Relaxed structures: amorphous Si19Sb12Se54Te15

A learned potential made each cell by melting and quenching, and DFT then relaxed it at 0 K.

A cell of the glass, with its volume free (12 Sb, 54 Se, 19 Si and 15 Te atoms), relaxed in r2SCAN+rVV10:
100
Lattice="14.7868 0 0 0 14.7868 0 0 0 14.7868" pbc="T T T"
Si 9.614 0.848 0.184
Sb 10.808 8.388 0.317
Se 4.853 4.789 0.353
Si 11.765 2.837 0.627
Se 13.392 8.725 0.749
Se 11.65 0.589 1.158
Si 2.904 3.963 1.161
Se 7.791 11.578 1.191
Se 7.666 0.489 1.337
Se 5.941 8.461 1.265
Si 2.313 1.142 1.53
Se 1.245 5.5 1.496
Se 0.857 11.387 1.526
Si 7.356 6.687 1.708
Se 3.5 13.988 1.662
Se 0.234 0.395 2.085
Te 10.372 11.758 2.186
Se 12.137 4.298 2.296
Si 1.489 13.318 2.521
Te 6.188 4.614 2.563
Se 3.154 2.661 3.009
Se 9.093 7.178 3.08
Sb 9.8 4.463 3.645
Te 2.551 8.782 3.813
Se 9.788 1.8 3.875
Se 5.207 11.251 3.916
Se 9.257 10.343 3.964
Sb 0.15 10.689 4.007
Se 12.488 12.25 4.03
Sb 1.115 6.155 4.064
Sb 7.433 12.486 4.303
Te 6.105 0.648 4.582
Se 1.471 12.796 4.728
Se 12.292 8.437 4.988
Se 3.426 5.47 5.061
Si 8.131 2.039 5.384
Se 7.53 4.207 5.542
Te 11.564 4.886 5.809
Sb 11.548 10.797 5.941
Si 5.326 10.702 6.143
Se 0.224 4.232 6.303
Te 2.596 1.662 6.384
Se 5.606 8.434 6.399
Si 11.075 7.237 6.488
Se 8.906 7.978 6.616
Sb 3.032 8.448 6.636
Si 2.405 4.239 6.742
Se 7.063 11.953 6.891
Te 13.305 1.146 6.986
Te 4.993 0.45 7.072
Se 3.308 11.023 7.162
Se 8.826 1.115 7.343
Te 14.111 10.319 7.357
Se 12.034 13.819 7.766
Te 1.289 14.472 8.394
Se 12.318 2.859 8.54
Sb 9.094 3.461 8.49
Se 3.167 5.053 8.693
Se 11.639 7.487 8.706
Si 9.49 8.251 8.826
Sb 13.976 12.607 8.981
Te 6.357 3.661 9.213
Sb 0.684 5.235 9.727
Se 9.341 10.381 9.663
Te 3.205 13.087 9.838
Se 8.013 7.194 10.218
Se 5.76 10.391 10.163
Se 6.774 14.553 10.254
Se 0.946 2.758 10.353
Se 2.452 9.087 10.425
Si 7.258 1.96 10.817
Se 9.484 2.366 10.854
Si 7.682 9.363 10.871
Sb 13.254 2.385 11.032
Se 12.705 4.917 11.111
Te 12.551 12.747 11.419
Se 13.936 8.477 11.748
Si 4.364 9.37 11.657
Se 3.233 0.044 11.752
Si 5.489 0.053 12.107
Se 1.754 5.789 12.075
Si 1.376 8.036 12.146
Se 5.117 7.303 12.318
Se 6.204 2.082 12.853
Se 7.808 9.796 13.12
Se 11.096 10.017 13.061
Se 9.4 13.999 13.372
Sb 13.508 5.652 13.531
Si 13.289 9.829 13.534
Te 14.269 12.182 13.476
Se 5.688 13.131 13.621
Te 3.612 10.663 13.715
Se 10.996 6.159 13.769
Si 6.597 8.013 13.909
Se 13.642 3.027 14.167
Se 2.107 8.626 14.23
Se 7.903 6.201 14.295
Se 2.346 2.346 14.387
Se 9.723 3.041 14.387
Si 7.651 13.464 14.739

A cell of the glass, with its volume free (12 Sb, 54 Se, 19 Si and 15 Te atoms), relaxed in r2SCAN+rVV10:
100
Lattice="14.7073 0 0 0 14.7073 0 0 0 14.7073" pbc="T T T"
Si 10.654 1.538 0.046
Se 3.255 1.306 0.194
Te 2.496 11.79 0.293
Se 0.003 3.3 0.44
Te 5.697 4.309 0.642
Si 9.755 4.752 0.944
Sb 8.146 10.853 0.982
Se 12.178 0.26 1.168
Se 9.04 2.585 1.311
Se 5.614 10.383 1.46
Se 11.841 4.903 1.601
Se 8.375 6.457 1.713
Si 13.975 1.558 1.765
Se 0.723 14.506 1.783
Se 8.735 13.284 1.887
Te 2.456 6.188 2.186
Te 13.877 8.061 2.324
Se 6.051 1.63 2.706
Se 8.423 10.04 3.47
Te 2.108 10.49 3.491
Se 11.792 11.812 3.544
Si 9.537 12.035 3.604
Te 11.496 8.116 3.679
Se 3.696 13.619 3.718
Si 1.738 0.086 3.824
Se 13.965 2.66 3.784
Sb 4.392 5.165 3.919
Sb 1.261 7.809 4.193
Si 4.566 0.98 4.287
Se 2.592 2.148 4.318
Sb 7.811 1.472 4.727
Se 5.394 7.513 4.699
Se 11.334 0.656 4.782
Te 8.044 4.289 5.06
Si 13.503 1.008 5.335
Se 0.286 13.951 5.381
Sb 11.606 5.855 5.475
Se 8.741 12.797 5.592
Te 3.769 10.687 5.692
Se 14.196 5.775 5.755
Sb 11.586 10.42 5.789
Se 2.945 5.208 6.121
Se 14.116 9.958 6.116
Se 5.72 0.984 6.229
Si 10.527 13.97 6.421
Si 4.273 6.996 6.607
Se 7.3 9.918 7.129
Se 2.927 8.811 7.198
Sb 7.78 7.172 7.313
Se 12.035 12.705 7.434
Se 8.836 4.477 7.477
Te 13.96 1.954 7.607
Se 11.421 7.443 7.561
Sb 14.01 7.748 7.551
Se 9.085 0.58 7.659
Se 11.789 3.362 7.756
Se 5.53 6.445 8.393
Si 10.489 1.862 8.906
Te 2.088 11.549 8.859
Si 7.578 9.775 9.32
Te 0.304 13.462 9.529
Se 3.363 1.52 9.588
Se 8.49 7.744 9.791
Se 6.524 14.095 9.862
Se 11.718 0.442 10.234
Te 13.997 5.241 10.161
Se 5.53 10.337 10.31
Se 8.844 11.453 10.339
Se 9.129 2.824 10.468
Se 2.558 7.672 10.659
Si 1.919 0.241 10.82
Se 11.819 6.321 10.897
Se 13.988 9.133 10.94
Si 4.862 0.482 10.989
Si 6.752 12.128 11.027
Si 0.446 7.172 11.3
Sb 1.685 10.095 11.391
Si 10.453 1.516 11.787
Se 3.439 13.723 12.013
Se 0.365 1.298 12.156
Se 6.039 1.921 12.339
Sb 10.583 9.252 12.292
Se 2.779 4.039 12.733
Se 8.021 8.796 13.142
Se 11.786 2.748 13.183
Se 11.404 11.571 13.199
Se 9.5 0.131 13.332
Te 0.371 12.542 13.27
Se 6.472 12.497 13.268
Se 9.377 5.168 13.355
Se 0.395 6.649 13.543
Sb 12.351 5.899 13.559
Si 4.46 2.838 13.71
Se 5.739 6.31 13.709
Sb 4.792 10.494 13.721
Si 1.591 2.387 13.765
Si 7.924 6.76 14.172
Te 13.513 10.521 14.395
Se 11.476 8.185 14.49
Te 1.629 8.931 14.517

A cell of the glass, with its volume free (12 Sb, 54 Se, 19 Si and 15 Te atoms), relaxed in r2SCAN+rVV10:
100
Lattice="14.7912 0 0 0 14.7912 0 0 0 14.7912" pbc="T T T"
Sb 13.302 6.625 0.044
Se 2.456 4.866 0.123
Te 4.328 8.503 0.12
Se 4.277 1.988 0.254
Se 9.74 12.207 0.529
Si 9.68 9.91 0.619
Se 7.732 3.396 0.862
Te 1.411 14.227 1.013
Se 11.383 0.896 1.054
Si 6.362 1.613 1.127
Se 11.68 3.214 1.175
Sb 2.218 7.099 1.472
Te 13.831 12.866 1.571
Si 3.598 3.664 1.665
Se 11.576 9.208 1.718
Sb 14.211 3.227 1.871
Se 8.049 9.006 1.923
Se 5.304 12.019 1.979
Si 6.801 13.704 2.088
Se 13.873 5.779 2.447
Se 5.176 4.892 2.804
Te 9.038 12.753 2.942
Se 9.867 5.988 3.014
Si 9.941 8.247 3
Se 6.235 0.799 3.26
Se 0.786 9.559 3.3
Sb 11.667 0.368 3.608
Si 0.023 11.707 3.561
Te 2.377 2.705 3.679
Se 13.767 1.783 4.033
Sb 6.31 10.894 4.139
Se 9.78 2.169 4.151
Se 1.971 12.702 4.284
Se 4.191 9.364 4.637
Si 4.04 4.27 4.754
Si 2.243 10.477 4.83
Se 10.179 8.944 5.143
Se 13.119 11.515 5.098
Se 6.838 7.269 5.279
Sb 9.368 6.471 5.525
Se 5.591 13.003 5.556
Se 3.056 5.993 5.877
Se 13.724 7.592 5.898
Si 10.704 2.641 6.117
Se 5.407 3.295 6.268
Se 12.359 4.238 6.282
Si 14.033 9.825 6.373
Se 9.438 12.45 6.356
Te 7.192 9.165 7.015
Se 1.433 10.164 6.963
Si 7.339 13.192 6.959
Se 11.705 0.776 7.062
Se 7.809 0.607 7.312
Sb 3.419 0.577 7.39
Te 1.285 2.516 7.545
Sb 5.042 5.689 7.542
Se 9.183 3.59 7.559
Si 9.832 14.385 7.569
Si 12.955 7.65 8.062
Si 11.142 4.623 8.195
Te 4.728 8.986 8.31
Se 12.747 9.935 8.261
Se 10.798 6.902 8.503
Se 2.227 13.419 8.69
Se 6.68 12.182 8.899
Se 4.784 1.131 9.484
Se 14.359 6.603 9.484
Se 10.21 13.834 9.742
Se 3.702 5.273 9.801
Se 7.494 5.622 9.911
Se 9.601 10.084 9.921
Se 11.9 3.602 10.05
Si 8.65 12.176 10.038
Te 0.8 2.164 10.17
Te 13.857 14.755 10.152
Sb 0.023 11.171 10.577
Si 5.455 6.214 10.886
Se 2.103 9.609 10.875
Sb 3.085 14.47 10.911
Te 5.452 8.737 10.966
Sb 12.479 5.85 11.224
Se 7.517 2.277 11.741
Se 4.602 12.375 11.746
Si 7.635 4.533 11.915
Te 13.162 9.458 12.142
Si 9.787 10.638 12.115
Se 8.231 12.308 12.27
Si 2.797 11.193 12.395
Se 0.981 12.593 12.548
Te 12.843 0.522 12.625
Se 11.787 11.527 12.75
Te 14.371 4.728 12.964
Se 9.576 4.972 13.039
Se 5.805 5.42 12.989
Se 9.284 8.851 13.408
Sb 9.237 2.46 13.708
Te 0.235 1.331 14.098
Se 2.913 10.605 14.607
Se 0.501 8.25 14.686
Se 7.076 14.56 14.768

A cell of the glass, with its volume free (12 Sb, 54 Se, 19 Si and 15 Te atoms), relaxed in r2SCAN+rVV10:
100
Lattice="14.7158 0 0 0 14.7158 0 0 0 14.7158" pbc="T T T"
Te 12.663 10.709 0.071
Se 1.794 5.104 0.255
Se 9.684 12.998 0.261
Sb 7.167 13.755 0.444
Se 1.546 9.025 0.519
Se 8.473 9.514 0.853
Sb 12.7 0.834 1.078
Si 3.859 4.69 1.165
Si 2.404 7.044 1.242
Se 4.691 6.818 1.3
Se 4.05 0.032 1.64
Sb 8.647 3.624 1.727
Si 5.019 2.116 1.919
Si 9.058 11.507 1.851
Se 0.226 0.715 2.3
Te 12.059 9.554 2.465
Se 7.193 12.473 2.718
Se 7.102 1.734 2.814
Te 8.528 7.841 2.768
Si 1.73 9.326 2.811
Se 3.593 10.611 3.107
Sb 13.421 13.54 3.132
Se 3.76 3.562 3.158
Se 12.174 5.967 3.169
Se 10.484 2.457 3.263
Se 1.595 7.106 3.377
Se 10.544 11.302 3.56
Si 11.768 4.018 4.321
Se 0.312 10.331 4.281
Te 6.967 9.089 4.717
Si 2.262 11.369 4.816
Se 13.8 3.157 4.883
Se 7.044 5.343 4.941
Se 1.898 13.612 5.075
Se 5.615 13.576 5.337
Se 12.111 14.492 5.267
Si 12.074 6.676 5.355
Te 3.841 7.363 5.709
Sb 7.94 3.154 6.03
Se 11.158 8.648 6.037
Se 14.18 6.935 6.195
Si 13.191 1.454 6.31
Se 10.899 4.919 6.253
Se 5.389 2.51 6.372
Si 3.663 13.207 6.47
Sb 7.873 7.195 6.584
Se 3.376 10.952 6.798
Si 5.796 0.366 7.011
Te 2.484 5.237 6.96
Si 13.029 8.459 7.436
Se 0.39 1.116 7.56
Se 13.603 10.649 7.551
Se 7.934 0.132 7.745
Te 5.436 7.874 7.922
Se 11.769 1.958 8.077
Se 3.979 14.511 8.324
Se 8.266 4.04 8.469
Sb 4.628 4.691 8.605
Se 8.636 10.376 8.566
Se 10.963 13.196 8.832
Se 1.833 8.439 8.884
Si 13.503 1.003 9.212
Sb 0.933 10.862 9.183
Se 12.543 7.573 9.52
Sb 7.405 1.861 9.63
Te 14.006 5.47 9.679
Sb 10.907 10.81 9.796
Se 13.126 13.522 9.82
Te 2.999 2.936 10.143
Se 6.534 12.758 10.375
Si 7.764 10.846 10.633
Sb 1.064 7.162 11.024
Se 1.291 14.119 11.04
Se 9.462 1.161 11.06
Se 13.839 2.262 11.111
Te 3.433 5.415 11.283
Te 8.586 7.201 11.343
Te 6.347 8.915 11.379
Se 3.507 11.217 11.448
Se 10.677 4.601 11.831
Te 14.543 10.55 11.846
Se 7.017 3.723 12.011
Se 9.532 11.249 12
Si 5.191 12.607 12.223
Si 1.649 12.225 12.315
Si 9.171 3.001 12.385
Se 4.629 0.093 12.53
Si 0.049 0.677 12.521
Te 11.45 8.779 13.206
Te 7.357 5.861 13.377
Se 13.172 6.904 13.622
Se 13.206 14.154 13.57
Se 1.652 1.772 13.819
Se 6.024 11.634 14.067
Si 3.067 0.005 14.237
Sb 11.583 4.993 14.339
Se 9.418 2.062 14.471
Se 13.513 3.471 14.494
Se 1.984 12.722 14.521
Se 5.142 3.248 14.657

A cell of the glass, with its volume free (12 Sb, 54 Se, 19 Si and 15 Te atoms), relaxed in r2SCAN+rVV10:
100
Lattice="14.9224 0 0 0 14.9224 0 0 0 14.9224" pbc="T T T"
Se 0.989 13.603 0.28
Si 9.487 9.672 0.406
Sb 13.387 13.457 0.644
Se 4.18 11.575 0.686
Se 8.743 1.875 0.752
Te 11.457 8.184 0.94
Se 5.309 1.481 1.297
Te 0.2 3.756 1.268
Sb 1.672 11.404 1.513
Se 7.103 13.44 1.472
Sb 5.643 5.595 1.638
Se 13.463 11.09 1.739
Si 9.061 12.293 1.765
Si 7.332 0.725 2.137
Sb 9.556 6.509 2.129
Se 8.321 10.199 2.326
Se 5.493 8.073 2.432
Te 11.308 4.369 2.808
Se 3.496 4.747 2.839
Te 13.116 0.386 2.863
Te 0.663 1.586 2.87
Te 13.802 5.547 2.935
Se 10.441 13.258 3.29
Te 1.674 8.258 3.39
Se 6.989 4.547 3.619
Sb 11.706 10.963 3.643
Se 1.917 12.569 3.86
Si 4.059 8.085 4.232
Se 7.626 0.827 4.35
Sb 5.772 13.792 4.489
Si 4.944 4.702 4.6
Te 9.486 7.54 4.747
Sb 1.708 10.415 5.301
Se 7.397 11.971 5.344
Se 4.316 10.021 5.378
Se 1.216 4.238 5.485
Te 11.901 6.386 5.464
Se 13.14 11.553 5.687
Se 4.751 2.756 5.802
Se 4.627 6.56 5.877
Sb 14.239 13.91 5.874
Te 12.13 2.408 6.222
Se 2.085 0.74 6.615
Si 2.62 2.915 6.708
Te 9.739 3.452 6.913
Se 12.637 8.443 6.969
Se 5.038 14.095 6.998
Si 6.698 12.632 7.42
Si 1.105 5.281 7.514
Se 1.466 7.529 7.476
Se 9.498 10.294 7.518
Te 12.297 0.004 7.759
Se 0.71 12.684 7.771
Sb 6.904 2.034 8.22
Si 14.241 7.502 8.316
Se 13.939 5.229 8.423
Te 9.588 7.817 8.375
Se 6.673 4.615 8.489
Se 2.558 3.98 8.722
Se 8.46 13.476 8.663
Se 6.108 10.891 8.81
Se 10.492 4.871 9.015
Sb 1.232 14.863 9.048
Se 12.259 12.177 9.106
Si 8.333 11.251 9.2
Se 4.919 1.584 10.012
Te 7.352 7.72 10.057
Se 14.35 8.657 10.232
Te 3.605 13.607 10.198
Sb 11.903 9.609 10.346
Se 2.468 11.264 10.303
Se 8.51 1.893 10.356
Sb 8.346 4.795 10.461
Se 13.502 2.41 10.573
Se 2.346 6.548 11.152
Si 12.661 12.744 11.199
Se 9.026 10.959 11.356
Si 6.55 1.665 11.568
Se 14.648 13.864 11.656
Si 8.882 8.688 11.947
Se 11.184 14.409 11.883
Si 13.124 0.631 11.977
Se 10.805 7.595 12.042
Si 3.115 10.759 12.41
Si 14.416 3.164 12.53
Se 12.668 10.891 12.504
Se 1.799 3.036 12.614
Se 4.679 9.043 12.567
Si 1.501 5.279 12.832
Se 14.127 5.383 12.947
Si 2.772 7.899 12.957
Se 6.779 14.855 13.006
Se 6.249 3.402 13.068
Se 1.342 9.631 13.366
Se 3.886 12.607 13.491
Se 13.399 1.709 13.98
Se 7.836 8.736 13.998
Si 6.767 1.692 14.485
Se 2.528 6.32 14.616
Se 10.093 11.8 14.698

A cell of the glass, with its volume free (12 Sb, 54 Se, 19 Si and 15 Te atoms), relaxed in r2SCAN+rVV10:
100
Lattice="14.8294 0 0 0 14.8294 0 0 0 14.8294" pbc="T T T"
Si 0.719 1.603 0.042
Sb 3.484 10.653 0.244
Se 9.06 4.974 0.451
Te 10.152 12.879 0.522
Se 6.947 13.966 0.488
Se 13.519 0.859 0.827
Se 13.28 8.785 1.106
Si 7.356 3.689 1.289
Si 0.086 10.355 1.279
Se 2.294 2.055 1.606
Se 3.434 12.732 1.811
Se 5.978 5.211 2.247
Se 1.831 5.862 2.215
Se 8.164 2.021 2.63
Se 1.72 9.421 2.579
Se 14.641 12.249 2.576
Te 9.312 8.987 2.68
Si 1.388 3.769 2.888
Si 13.561 1.481 3.023
Te 4.886 8.619 2.999
Te 9.722 11.622 2.99
Se 13.919 3.734 3.085
Si 1.968 11.665 3.165
Sb 10.316 3.124 3.556
Se 11.496 0.83 3.741
Se 6.205 11.948 4.062
Se 0.272 0.258 4.172
Sb 3.606 6.392 4.299
Te 11.792 8.051 4.286
Sb 7.35 5.143 4.539
Se 2.556 3.066 4.735
Te 12.623 10.61 4.904
Sb 6.7 9.35 5.029
Se 8.175 14.736 5.265
Se 2.364 12.052 5.369
Se 6.072 3.147 5.586
Si 4.709 12.003 5.704
Se 2.038 7.967 5.751
Se 6.025 6.748 6.017
Se 9.728 3.317 6.131
Si 7.89 1.975 6.254
Se 10.634 11.255 6.298
Se 14.459 5.017 6.352
Si 1.442 3.653 6.638
Se 11.105 7.221 6.606
Sb 14.589 0.04 6.733
Se 4.787 13.976 6.898
Se 12.465 1.511 6.996
Se 5.105 10.152 6.987
Si 1.172 6.472 7.235
Si 7.032 14.188 7.154
Te 9.209 8.584 7.753
Se 1.409 1.721 7.861
Se 2.764 4.967 7.933
Se 8.052 12.334 8.062
Se 7.363 1.268 8.381
Te 12.003 11.447 8.748
Te 7.78 6.502 8.824
Se 0.267 7.786 8.827
Sb 2.503 9.23 8.807
Si 12.555 1.961 9.232
Te 0.731 12.383 9.151
Sb 10.668 13.873 9.406
Se 4.269 7.423 9.646
Se 10.464 2.786 9.695
Te 6.353 11.839 9.912
Se 13.841 3.706 9.996
Te 2.788 13.771 10.24
Se 11.355 6.433 10.42
Se 12.827 0.122 10.567
Si 11.792 4.243 10.855
Si 9.108 6.345 10.976
Te 13.669 11.751 11.21
Sb 1.318 1.14 11.369
Te 3.619 2.744 11.35
Se 2.335 9.769 11.356
Se 8.226 4.322 11.682
Si 3.249 7.708 11.668
Se 9.795 12.967 11.735
Si 7.532 13.158 11.734
Se 6.568 0.421 11.763
Se 13.315 9.287 11.885
Se 1.502 6.353 12.201
Sb 6.537 9.053 12.293
Se 8.925 7.974 12.548
Se 4.409 12.155 13.05
Se 11.794 4.011 13.143
Si 9.562 3.704 13.444
Se 4.761 7.449 13.388
Sb 2.71 4.422 13.466
Se 0.287 3.459 13.623
Si 6.567 12.333 13.71
Se 1.572 14.725 13.661
Se 9.528 1.449 13.803
Si 7.297 0.925 13.873
Sb 11.844 9.839 13.979
Se 1.027 10.813 14.096
Se 7.273 10.304 14.503
Te 12.727 12.462 14.476
Se 6 2.677 14.569
